Relaxed structures: WSe2 on HfSSe

In the stack, the two sheets are strained by up to about 3% to share a cell.

The stack (Hf3S3Se11W4), relaxed in r2SCAN+rVV10:
21
Lattice="6.5003 0 0 3.2502 5.6295 0 0 0 23.831" pbc="T T F"
S 5.417 1.877 7.029
S 8.667 3.754 7.028
S 5.417 5.628 7.028
Hf 0 0 8.388
Hf 3.25 1.876 8.383
Hf 6.5 3.753 8.387
Se 4.33 0.003 9.968
Se 1.088 1.876 9.963
Se 4.332 3.751 9.97
Se 3.56 2.046 13.471
Se 6.806 2.048 13.481
Se 5.188 4.865 13.473
Se 8.439 4.858 13.476
W 0.311 0.17 15.164
W 3.562 0.17 15.163
W 1.935 2.983 15.164
W 5.182 2.986 15.164
Se 3.56 2.046 16.851
Se 6.809 2.047 16.852
Se 5.186 4.862 16.851
Se 8.436 4.861 16.852
